Relaxed point defects in BaMgBiF (P4/nmm)

Each is one defect in a periodic cell, named by the atoms that it adds and removes. Nearby atoms may have rearranged, and its site needn't be the most stable one. Unless it was free, the lattice is the bulk crystal's, which may come from another functional.

Pb in place of one Bi atom (Ba24Bi23F24Mg24Pb, charge -1), relaxed in r2SCAN+rVV10:
96
Lattice="9.3115 -4.6557 -9.7481 9.3115 4.6557 9.7481 4.6557 -9.3115 9.7481" pbc="T T T"
Ba 10.476 -3.489 -6.172
F 10.474 -5.845 -4.907
F 8.124 -3.5 -4.91
F 12.83 -3.498 -4.908
Ba 8.169 -5.804 -3.532
Ba 12.778 -5.805 -3.531
Pb 10.473 -3.495 -1.894
Bi 10.469 -8.17 -1.81
Bi 5.8 -3.493 -1.815
Bi 15.15 -3.501 -1.816
Mg 10.474 -5.747 -0.075
Mg 8.22 -3.492 -0.075
Mg 12.729 -3.494 -0.079
Mg 10.476 -1.24 -0.08
Mg 8.161 -8.132 0.005
Mg 12.785 -8.138 0.001
Mg 5.835 -5.8 0
Mg 15.117 -5.809 -0.003
Mg 5.833 -1.178 -0.004
Mg 15.117 -1.187 -0.005
Bi 12.799 -10.482 1.788
Bi 8.143 -5.821 1.804
Bi 12.807 -5.821 1.797
Bi 17.461 -5.819 1.79
Bi 3.488 -1.165 1.789
Bi 8.146 -1.16 1.797
Bi 12.808 -1.163 1.796
Bi 17.46 -1.168 1.787
Ba 10.485 -8.139 3.532
Ba 15.127 -8.132 3.536
Ba 5.825 -3.483 3.534
Ba 10.478 -3.488 3.494
Ba 15.129 -3.481 3.53
Ba 19.788 -3.499 3.54
Ba 5.833 1.161 3.535
Ba 10.477 1.157 3.518
Ba 15.12 1.163 3.534
F 15.126 -10.446 4.84
F 10.471 -10.471 4.866
F 8.155 -8.155 4.874
F 12.809 -8.155 4.873
F 17.457 -8.151 4.869
F 5.811 -5.812 4.879
F 10.475 -5.808 4.864
F 15.135 -5.804 4.871
F 19.783 -5.826 4.87
F 3.493 -3.501 4.867
F 8.156 -3.497 4.861
F 12.802 -3.497 4.859
F 17.463 -3.5 4.865
F 5.812 -1.159 4.876
F 10.472 -1.165 4.861
F 15.132 -1.157 4.873
F 8.159 1.162 4.867
F 12.797 1.163 4.867
Ba 8.152 -10.483 6.194
Ba 12.821 -10.503 6.214
Ba 17.433 -10.504 6.216
Ba 3.484 -5.82 6.202
Ba 8.15 -5.82 6.183
Ba 12.806 -5.822 6.186
Ba 17.456 -5.822 6.203
Ba 8.144 -1.169 6.185
Ba 12.804 -1.168 6.183
Bi 5.818 -8.154 7.93
Bi 10.487 -8.151 7.938
Bi 19.774 -8.166 7.938
Bi 15.133 -8.125 7.937
Bi 5.812 -3.487 7.937
Bi 10.481 -3.487 7.934
Bi 15.14 -3.474 7.939
Bi 10.477 1.158 7.929
Mg 8.153 -8.151 9.734
Mg 12.821 -8.158 9.749
Mg 17.443 -8.163 9.75
Mg 22.106 -8.156 9.734
Mg 5.814 -5.82 9.733
Mg 10.481 -5.821 9.735
Mg 15.138 -5.808 9.727
Mg 19.781 -5.831 9.727
Mg 8.144 -3.492 9.734
Mg 12.813 -3.485 9.738
Mg 10.477 -1.164 9.737
Mg 8.149 1.161 9.728
Mg 12.803 1.164 9.731
Mg 10.475 3.487 9.735
Bi 8.146 -5.822 11.537
Bi 12.809 -5.814 11.541
Bi 17.459 -5.818 11.539
Bi 12.802 -1.162 11.543
Ba 10.469 -3.499 13.298
Ba 15.139 -3.483 13.29
F 10.473 -5.822 14.617
F 15.129 -5.819 14.614
F 12.804 -3.496 14.618
Ba 12.799 -5.829 15.944

Pb in place of one Bi atom (Ba24Bi23F24Mg24Pb, atomic moments summing to 0.6 μB), relaxed in r2SCAN+rVV10:
96
Lattice="9.3115 -4.6557 -9.7481 9.3115 4.6557 9.7481 4.6557 -9.3115 9.7481" pbc="T T T"
Ba 10.478 -3.485 -6.183
F 10.473 -5.848 -4.916
F 8.138 -3.498 -4.892
F 12.82 -3.498 -4.893
Ba 8.166 -5.835 -3.565
Ba 12.782 -5.838 -3.565
Pb 10.475 -3.493 -1.877
Bi 10.471 -8.177 -1.811
Bi 5.861 -3.487 -1.799
Bi 15.092 -3.495 -1.802
Mg 10.473 -5.787 -0.064
Mg 10.473 -1.196 -0.06
Mg 8.159 -8.15 -0.004
Mg 12.79 -8.155 -0.009
Mg 5.842 -5.82 -0.007
Mg 15.112 -5.828 -0.011
Mg 3.504 -3.488 0.013
Mg 8.209 -3.489 0.037
Mg 12.744 -3.49 0.034
Mg 17.45 -3.49 0.01
Mg 1.164 -1.156 -0.007
Mg 5.839 -1.155 0.001
Mg 15.111 -1.164 -0.001
Bi 12.801 -10.48 1.795
Bi 8.15 -5.834 1.811
Bi 12.799 -5.833 1.804
Bi 17.456 -5.821 1.784
Bi 3.494 -1.161 1.794
Bi 17.455 -1.162 1.792
Bi 8.15 -1.144 1.815
Bi 12.8 -1.147 1.812
Ba 10.48 -8.142 3.537
Ba 15.132 -8.134 3.529
Ba 5.823 -3.489 3.539
Ba 10.476 -3.487 3.528
Ba 15.132 -3.486 3.534
Ba 19.79 -3.506 3.526
Ba 5.825 1.171 3.544
Ba 10.477 1.168 3.544
Ba 15.13 1.173 3.544
F 15.128 -10.442 4.841
F 10.473 -10.466 4.873
F 8.152 -8.154 4.873
F 12.81 -8.144 4.865
F 17.461 -8.144 4.858
F 5.815 -5.816 4.87
F 10.473 -5.812 4.866
F 15.131 -5.808 4.863
F 19.785 -5.826 4.861
F 3.492 -3.513 4.855
F 8.152 -3.498 4.863
F 12.805 -3.496 4.859
F 17.464 -3.509 4.853
F 5.814 -1.162 4.87
F 10.472 -1.162 4.874
F 15.131 -1.16 4.869
F 8.15 1.163 4.883
F 12.807 1.164 4.883
Ba 8.152 -10.471 6.194
Ba 12.82 -10.468 6.187
Ba 17.438 -10.471 6.187
Ba 3.488 -5.827 6.2
Ba 8.148 -5.822 6.191
Ba 12.804 -5.819 6.192
Ba 17.457 -5.823 6.2
Ba 8.142 -1.176 6.184
Ba 12.807 -1.174 6.185
Bi 5.82 -8.15 7.936
Bi 19.777 -8.161 7.943
Bi 10.485 -8.146 7.94
Bi 15.133 -8.12 7.941
Bi 5.813 -3.496 7.934
Bi 10.481 -3.494 7.931
Bi 15.14 -3.482 7.938
Bi 10.478 1.164 7.941
Mg 8.152 -8.144 9.737
Mg 12.817 -8.14 9.745
Mg 17.446 -8.145 9.746
Mg 22.11 -8.148 9.737
Mg 5.816 -5.822 9.741
Mg 10.479 -5.819 9.742
Mg 15.136 -5.808 9.74
Mg 19.783 -5.832 9.74
Mg 8.146 -3.499 9.73
Mg 12.81 -3.494 9.733
Mg 10.478 -1.173 9.731
Bi 8.147 -5.819 11.541
Bi 12.807 -5.814 11.546
Bi 17.46 -5.819 11.549
Bi 12.81 -1.167 11.536
Ba 10.475 -3.496 13.285
Ba 15.135 -3.491 13.293
F 10.473 -5.812 14.621
F 15.129 -5.814 14.627
F 12.804 -3.498 14.613
Ba 12.799 -5.817 15.942

Pb in place of one Bi atom (Ba24Bi23F24Mg24Pb, charge +1, atomic moments summing to 1.2 μB), relaxed in r2SCAN+rVV10:
96
Lattice="9.3115 -4.6557 -9.7481 9.3115 4.6557 9.7481 4.6557 -9.3115 9.7481" pbc="T T T"
Ba 10.478 -3.483 -6.198
F 10.47 -5.831 -4.901
F 8.134 -3.497 -4.899
F 12.821 -3.495 -4.895
Ba 8.135 -5.836 -3.599
Ba 12.811 -5.833 -3.595
Pb 10.476 -3.493 -1.867
Bi 10.472 -8.085 -1.796
Bi 5.853 -3.502 -1.803
Bi 15.095 -3.482 -1.802
Mg 12.805 -12.789 -0.01
Mg 10.474 -10.459 0.013
Mg 12.813 -8.143 -0.012
Mg 15.129 -5.827 -0.021
Mg 3.492 -3.494 0.018
Mg 8.163 -3.493 0.046
Mg 12.788 -3.488 0.048
Mg 17.454 -3.487 0.02
Mg 1.162 -1.15 -0.012
Mg 5.818 -1.158 -0.015
Mg 15.127 -1.144 -0.006
Mg 10.472 -5.8 0.062
Mg 10.473 -1.183 0.063
Bi 12.801 -10.468 1.795
Bi 8.125 -5.827 1.821
Bi 12.817 -5.828 1.816
Bi 17.456 -5.82 1.785
Bi 3.492 -1.164 1.791
Bi 8.13 -1.154 1.819
Bi 12.814 -1.158 1.827
Bi 17.455 -1.158 1.795
Ba 10.467 -8.147 3.543
Ba 15.14 -8.146 3.536
Ba 5.817 -3.497 3.541
Ba 15.132 -3.503 3.543
Ba 19.787 -3.498 3.519
Ba 5.827 1.18 3.538
Ba 15.121 1.175 3.54
Ba 10.474 -3.49 3.559
Ba 10.473 1.176 3.56
F 10.457 -10.468 4.867
F 15.128 -10.459 4.863
F 8.144 -8.156 4.867
F 12.803 -8.149 4.859
F 17.47 -8.141 4.856
F 5.811 -5.819 4.87
F 10.468 -5.818 4.871
F 15.13 -5.828 4.882
F 19.786 -5.808 4.87
F 3.489 -3.508 4.854
F 8.146 -3.5 4.869
F 12.805 -3.506 4.871
F 17.464 -3.511 4.854
F 5.822 -1.16 4.86
F 10.469 -1.161 4.876
F 15.116 -1.167 4.863
F 8.147 1.165 4.885
F 12.804 1.16 4.883
Ba 8.14 -10.47 6.197
Ba 12.787 -10.472 6.16
Ba 17.471 -10.467 6.156
Ba 3.494 -5.821 6.195
Ba 8.139 -5.827 6.197
Ba 12.793 -5.831 6.194
Ba 17.461 -5.824 6.186
Ba 8.143 -1.176 6.19
Ba 12.796 -1.18 6.189
Bi 10.47 -8.153 7.926
Bi 15.132 -8.211 7.949
Bi 5.818 -8.142 7.937
Bi 19.786 -8.119 7.937
Bi 5.82 -3.491 7.925
Bi 10.473 -3.5 7.929
Bi 15.131 -3.522 7.93
Bi 10.473 1.164 7.945
Mg 12.791 -8.153 9.735
Mg 8.146 -8.141 9.735
Mg 17.463 -8.147 9.746
Mg 5.821 -5.816 9.738
Mg 10.47 -5.825 9.736
Mg 8.146 -3.499 9.731
Mg 12.797 -3.507 9.727
Mg 17.448 -3.493 9.743
Mg 10.472 -1.178 9.727
Mg 15.129 -1.185 9.731
Mg 15.127 -5.837 9.754
Bi 8.148 -5.817 11.541
Bi 12.804 -5.822 11.537
Bi 17.452 -5.818 11.545
Bi 12.802 -1.174 11.532
Ba 10.483 -3.481 13.276
Ba 15.121 -3.499 13.304
F 10.486 -5.8 14.614
F 15.124 -5.814 14.631
F 12.8 -3.493 14.617
Ba 12.804 -5.809 15.945
